Relaxed point defects in Zr2Fe3Co (R-3m)

Each is one defect in a periodic cell, named by the atoms that it adds and removes. Nearby atoms may have rearranged, and its site needn't be the most stable one. Unless it was free, the lattice is the bulk crystal's, which may come from another functional.

One Zr vacancy (Co8Fe24Zr15, net moment 55.5 μB), relaxed in r2SCAN:
47
Lattice="-5.0197 -2.8981 -8.1286 0 -5.7962 8.1286 -5.0197 2.8981 8.1286" pbc="T T T"
Zr -5.02 -2.898 -0.806
Zr -5.02 -5.749 0.539
Zr -7.489 -1.473 0.539
Zr -2.551 -1.473 0.539
Fe -2.51 -5.796 2.033
Fe -6.266 -3.618 2.032
Fe -3.773 -3.618 2.032
Fe -1.255 -3.623 2.033
Fe -5.02 -1.459 2.032
Fe -6.274 0.725 2.033
Fe -3.765 0.725 2.033
Zr -5.02 -6.127 3.674
Zr -7.816 -1.284 3.674
Zr -2.224 -1.284 3.674
Co -5.02 -2.898 4.047
Zr -7.485 -4.321 4.531
Zr -2.555 -4.321 4.531
Zr -5.02 -0.052 4.531
Fe -6.3 -6.506 6.117
Fe -3.74 -6.506 6.117
Fe -5.02 -4.352 6.089
Fe -8.785 -2.203 6.117
Fe -6.279 -2.171 6.089
Fe -3.76 -2.171 6.089
Fe -1.255 -2.203 6.117
Fe -7.505 0.015 6.117
Fe -2.535 0.015 6.117
Zr -7.532 -4.349 7.62
Zr -2.508 -4.349 7.62
Zr -5.02 0.003 7.62
Co -5.02 -5.793 8.129
Co -7.526 -1.451 8.129
Co -2.513 -1.451 8.129
Zr -5.02 -2.898 8.627
Fe -8.781 -5.07 10.116
Fe -1.259 -5.07 10.116
Fe -5.02 1.445 10.116
Fe -2.51 -2.898 10.161
Fe -3.765 -0.725 10.161
Zr -5.02 -2.898 11.693
Co -7.503 -4.332 12.198
Co -2.536 -4.332 12.198
Co -5.02 -0.031 12.198
Fe -6.268 -3.619 14.227
Fe -3.771 -3.619 14.227
Fe -5.02 -1.456 14.227
Co -5.02 -2.898 16.248

One Fe vacancy (Co8Fe23Zr16, net moment 52.4 μB), relaxed in r2SCAN:
47
Lattice="-5.0197 -2.8981 -8.1286 0 -5.7962 8.1286 -5.0197 2.8981 8.1286" pbc="T T T"
Co -7.53 -1.449 -4.056
Co -5.018 -5.796 -4.045
Co -2.51 -1.453 -4.05
Zr -5.02 -2.894 -3.572
Fe -3.745 -0.763 -2.052
Fe -6.265 -5.076 -2.031
Fe -3.745 -5.034 -2.012
Zr -5.02 -2.903 -0.493
Zr -5.024 -5.795 0.504
Zr -2.51 -1.47 0.526
Zr -7.53 -1.431 0.49
Fe -2.51 -5.796 2.032
Fe -8.789 -3.61 2.037
Fe -6.27 -3.61 2.037
Fe -3.758 -3.633 2.038
Fe -1.261 -3.633 2.038
Fe -5.02 -1.449 2.032
Fe 0 -1.449 2.032
Fe -3.769 0.712 2.027
Fe -1.25 0.712 2.027
Zr -7.53 -1.428 3.539
Zr -5.024 -5.797 3.56
Zr -2.51 -1.467 3.574
Co -5.021 -2.898 4.083
Zr -2.51 -4.37 4.573
Zr -7.53 -4.32 4.571
Zr -5.02 0.004 4.557
Fe -6.265 -6.516 6.096
Fe -5.02 -4.347 6.096
Fe 0 -4.347 6.096
Fe -3.774 -2.178 6.097
Fe -6.295 -2.136 6.116
Fe -2.51 0 6.096
Fe -6.295 2.136 6.077
Zr -2.51 -4.374 7.621
Zr -7.53 -4.324 7.62
Zr -5.02 -0.004 7.636
Co -5.018 -5.797 8.11
Co -7.53 -1.445 8.114
Co -2.51 -1.449 8.12
Zr -5.015 -2.897 8.633
Fe -8.778 -5.062 10.155
Fe -6.281 -5.062 10.155
Fe -2.51 -2.898 10.161
Zr -5.015 -2.899 11.689
Fe -3.774 -3.618 14.224
Co -5.021 -2.898 16.238

One Co vacancy (Co7Fe24Zr16, net moment 52.5 μB), relaxed in r2SCAN:
47
Lattice="-5.0197 -2.8981 -8.1286 0 -5.7962 8.1286 -5.0197 2.8981 8.1286" pbc="T T T"
Co -2.51 -1.449 -4.064
Zr -5.02 -2.898 -3.598
Fe -5.02 -7.263 -1.989
Fe -3.772 -5.076 -2.045
Fe -2.51 -2.89 -2.045
Fe -8.799 -0.716 -1.989
Fe -6.282 -0.728 -2.045
Fe -3.758 -0.728 -2.045
Fe -1.24 -0.716 -1.989
Zr -5.02 -2.898 -0.536
Co -2.51 -4.347 0
Co -5.02 0 0
Zr -5.02 -5.766 0.5
Zr -7.504 -1.464 0.5
Zr -2.536 -1.464 0.5
Fe -2.51 -5.804 2.045
Fe -6.283 -3.628 2.029
Fe -3.756 -3.628 2.029
Fe -1.248 -3.618 2.045
Fe -5.02 -1.439 2.029
Fe -6.282 0.728 2.045
Fe -3.758 0.728 2.045
Zr -5.02 -5.795 3.55
Zr -7.528 -1.45 3.55
Zr -2.511 -1.45 3.55
Co -5.02 -2.898 4.064
Co 0 -2.898 4.064
Co -2.51 1.449 4.064
Zr -7.528 -4.346 4.579
Zr -2.511 -4.346 4.579
Zr -5.02 -0.002 4.579
Fe -5.02 -4.357 6.1
Fe -6.283 -2.169 6.1
Fe -3.756 -2.169 6.1
Fe -1.248 -2.178 6.084
Fe -2.51 0.008 6.084
Zr -7.504 -4.332 7.628
Zr -2.536 -4.332 7.628
Zr -5.02 -0.03 7.628
Co -2.51 -1.449 8.129
Zr -5.02 -2.898 8.665
Fe -8.799 -5.08 10.118
Fe -1.24 -5.08 10.118
Fe -5.02 1.466 10.118
Fe -2.51 -2.906 10.174
Fe -3.772 -0.72 10.174
Zr -5.02 -2.898 11.726
